Relaxed surfaces of C3Ti2Mo (P63/mmc)

Miller indices refer to the conventional cell with roughly a = 3.0 Å, c = 15.4 Å. A slab's termination, or an adsorbate's site, needn't be the most stable one. Unless it was free, the lattice is the bulk crystal's, which may come from another functional.

A (10-10) slab (24 C, 8 Mo and 16 Ti atoms), relaxed in r2SCAN:
48
Lattice="3.0336 0 0 0 15.2025 0 0 0 27.8357" pbc="T T F"
Mo 0 11.402 7.618
C 1.517 10.084 8.258
C 1.517 12.719 8.258
Ti 0 8.888 9.206
Ti 0 13.916 9.206
C 1.517 7.615 9.976
Mo 1.517 11.402 10.04
C 1.517 15.188 9.976
Ti 0 1.198 10.904
Ti 0 6.404 10.904
C 0 10.111 10.887
C 0 12.693 10.887
C 1.517 2.508 11.644
C 1.517 5.093 11.644
Ti 1.517 8.87 11.77
Ti 1.517 13.934 11.77
Mo 0 3.801 12.483
C 0 0.009 12.6
C 0 7.592 12.6
Mo 0 11.402 12.655
Ti 1.517 1.273 13.475
Ti 1.517 6.328 13.475
C 1.517 10.125 13.531
C 1.517 12.679 13.531
C 0 2.524 14.305
C 0 5.078 14.305
Ti 0 8.874 14.361
Ti 0 13.93 14.361
Mo 1.517 3.801 15.181
C 1.517 7.61 15.236
C 1.517 15.193 15.236
Mo 1.517 11.402 15.353
Ti 0 1.269 16.065
Ti 0 6.333 16.065
C 0 10.11 16.191
C 0 12.694 16.191
C 1.517 2.51 16.949
C 1.517 5.091 16.949
Ti 1.517 8.799 16.932
Ti 1.517 14.005 16.932
Mo 0 3.801 17.795
C 0 0.014 17.859
C 0 7.587 17.859
Ti 1.517 1.287 18.63
Ti 1.517 6.315 18.63
C 0 2.483 19.577
C 0 5.118 19.577
Mo 1.517 3.801 20.218

A (10-11) slab (24 C, 8 Mo and 16 Ti atoms), relaxed in r2SCAN with the first 22 atoms held:
48
Lattice="3.0336 0 0 1.5168 15.4278 0 0 0 27.8571" pbc="T T F"
C 3.034 1.289 11.66
C 3.034 3.815 12.096
C 1.517 8.929 12.091
C 3.034 14.086 12.094
C 1.517 11.454 12.528
Mo 1.517 2.403 12.741
Ti 3.034 7.544 12.741
Ti 1.517 15.184 13.172
C 1.517 6.148 13.388
Ti 3.034 12.54 13.604
Ti 3.034 4.752 14.035
Mo 1.517 9.893 14.035
C 1.517 0.842 14.248
C 1.517 3.368 14.685
C 3.034 8.481 14.68
C 1.517 13.638 14.682
C 3.034 11.007 15.116
Mo 3.034 1.956 15.33
Ti 1.517 7.097 15.329
Ti 3.034 14.736 15.761
C 3.034 5.701 15.977
Ti 1.517 12.093 16.193
C 1.517 12.083 7.587
Ti 3.034 13.317 8.504
Mo 1.517 10.839 8.991
C 3.034 9.308 9.421
C 1.517 14.513 9.479
C 3.034 11.916 10.016
Ti 1.517 8.022 10.191
Ti 1.517 0.125 10.632
C 3.034 6.584 10.777
Ti 1.517 12.989 11.05
Ti 1.517 5.258 11.513
Mo 3.034 10.332 11.491
Mo 3.034 9.29 16.515
Ti 1.517 4.318 16.595
C 3.034 0.382 16.846
C 3.034 2.94 17.277
C 1.517 8.121 17.29
C 3.034 13.172 17.284
Mo 1.517 1.517 17.897
Ti 3.034 6.604 17.852
Ti 1.517 14.313 18.28
C 1.517 5.288 18.572
Ti 3.034 3.873 19.119
C 3.034 15.337 19.417
C 1.517 2.529 19.862
Mo 3.034 1.113 20.268

A (10-12) slab (30 C, 10 Mo and 20 Ti atoms), relaxed in r2SCAN:
60
Lattice="3.0336 0 0 0 16.0848 0 0 0 29.5885" pbc="T T F"
C 1.517 11.31 7.539
Ti 0 12.38 8.603
Mo 1.517 9.885 8.751
C 0 8.322 8.931
Ti 1.517 6.962 9.482
C 1.517 13.426 9.741
C 0 5.434 9.816
C 0 10.796 9.927
Ti 1.517 4.059 10.31
C 0 2.459 10.634
Ti 0 14.307 10.963
Ti 1.517 11.695 11.109
Mo 1.517 1.189 11.197
Mo 0 9.02 11.161
C 1.517 7.537 11.505
Ti 0 6.094 11.921
C 1.517 15.324 12.155
C 1.517 4.628 12.307
C 0 12.665 12.282
C 1.517 9.969 12.386
Ti 0 3.188 12.769
C 1.517 1.687 13.124
Mo 0 0.142 13.491
Ti 1.517 13.585 13.493
Mo 1.517 8.191 13.604
Ti 0 10.886 13.598
C 0 6.711 14.004
Ti 1.517 5.243 14.396
C 0 14.469 14.734
C 0 3.751 14.794
C 1.517 11.794 14.794
C 0 9.118 14.854
Ti 1.517 2.26 15.192
C 0 0.792 15.585
Ti 0 12.702 15.99
Mo 1.517 15.397 15.985
Mo 0 7.361 16.097
Ti 1.517 10.003 16.096
C 1.517 5.816 16.465
Ti 0 4.315 16.819
C 1.517 13.618 17.203
C 1.517 2.875 17.281
C 0 10.923 17.306
C 1.517 8.264 17.433
Ti 0 1.409 17.667
C 1.517 16.051 18.083
Mo 1.517 6.314 18.391
Mo 0 14.568 18.427
Ti 1.517 11.893 18.48
Ti 0 9.28 18.626
C 0 5.044 18.954
Ti 1.517 3.444 19.278
C 0 12.792 19.661
C 0 2.069 19.773
C 1.517 10.162 19.848
Ti 1.517 0.541 20.107
C 0 15.266 20.658
Mo 1.517 13.703 20.837
Ti 0 11.207 20.986
C 1.517 12.278 22.049

A (20-21) slab (48 C, 16 Mo and 32 Ti atoms), relaxed in r2SCAN with the first 52 atoms held:
96
Lattice="3.0336 0 0 1.5168 30.5182 0 0 0 28.7672" pbc="T T F"
Ti 1.517 0.733 11.602
Mo 3.034 10.907 11.602
Ti 1.517 23.603 11.82
C 3.034 14.694 11.929
Ti 1.517 5.784 12.038
Mo 3.034 18.48 12.256
Ti 1.517 28.654 12.256
C 1.517 9.555 12.364
C 3.034 1.907 12.582
C 1.517 12.109 12.585
C 3.034 22.267 12.584
C 3.034 4.46 12.803
Ti 1.517 15.879 12.911
Mo 3.034 26.053 12.911
Ti 3.034 8.231 13.129
C 3.034 29.84 13.238
Ti 1.517 20.93 13.347
Mo 1.517 3.108 13.565
Ti 3.034 13.282 13.565
C 1.517 24.701 13.673
C 1.517 6.895 13.892
C 3.034 17.053 13.891
C 1.517 27.255 13.893
C 3.034 19.606 14.112
Ti 3.034 0.507 14.219
Mo 1.517 10.681 14.219
Ti 3.034 23.377 14.437
C 1.517 14.468 14.547
Ti 3.034 5.558 14.656
Mo 1.517 18.254 14.874
Ti 3.034 28.428 14.874
C 3.034 9.329 14.982
C 1.517 1.68 15.2
C 3.034 11.882 15.202
C 1.517 22.041 15.201
C 1.517 4.234 15.42
Ti 3.034 15.653 15.528
Mo 1.517 25.827 15.528
Ti 1.517 8.005 15.746
C 1.517 29.614 15.855
Ti 3.034 20.704 15.964
Mo 3.034 2.882 16.182
Ti 1.517 13.056 16.183
C 3.034 24.475 16.29
C 3.034 6.668 16.51
C 1.517 16.826 16.508
C 3.034 27.029 16.511
C 1.517 19.38 16.729
Ti 1.517 0.281 16.837
Mo 3.034 10.455 16.837
Ti 1.517 23.151 17.055
C 3.034 14.241 17.164
C 1.517 12.317 7.588
Mo 3.034 26.49 7.917
Ti 3.034 13.624 8.408
C 1.517 25.113 8.434
C 1.517 27.758 8.662
Mo 1.517 11.192 9.092
C 1.517 14.894 9.277
Ti 3.034 23.83 9.277
C 3.034 9.702 9.654
Ti 3.034 28.882 9.706
C 3.034 12.36 10.023
C 1.517 22.487 9.954
Ti 3.034 16.026 10.342
Mo 1.517 26.283 10.314
Ti 1.517 8.483 10.544
C 1.517 30.108 10.582
Ti 3.034 21.203 10.801
Ti 1.517 13.509 10.981
C 3.034 24.917 11.046
C 3.034 7.085 11.23
C 1.517 17.268 11.246
C 3.034 27.502 11.266
C 1.517 19.836 11.476
Ti 1.517 5.345 17.242
Ti 1.517 28.261 17.425
Mo 3.034 18.033 17.471
C 1.517 9.282 17.643
C 3.034 1.446 17.825
C 3.034 21.845 17.86
C 3.034 4.035 18.037
Ti 1.517 15.452 18.066
Ti 3.034 7.762 18.301
Ti 1.517 20.483 18.507
C 3.034 29.38 18.483
Mo 1.517 2.671 18.775
C 1.517 6.505 19.124
C 3.034 16.56 19.121
Ti 3.034 0.074 19.38
C 3.034 19.204 19.35
Ti 3.034 5.129 19.792
Mo 1.517 17.828 19.87
C 1.517 1.2 20.428
C 1.517 3.852 20.642
Mo 3.034 2.472 21.168
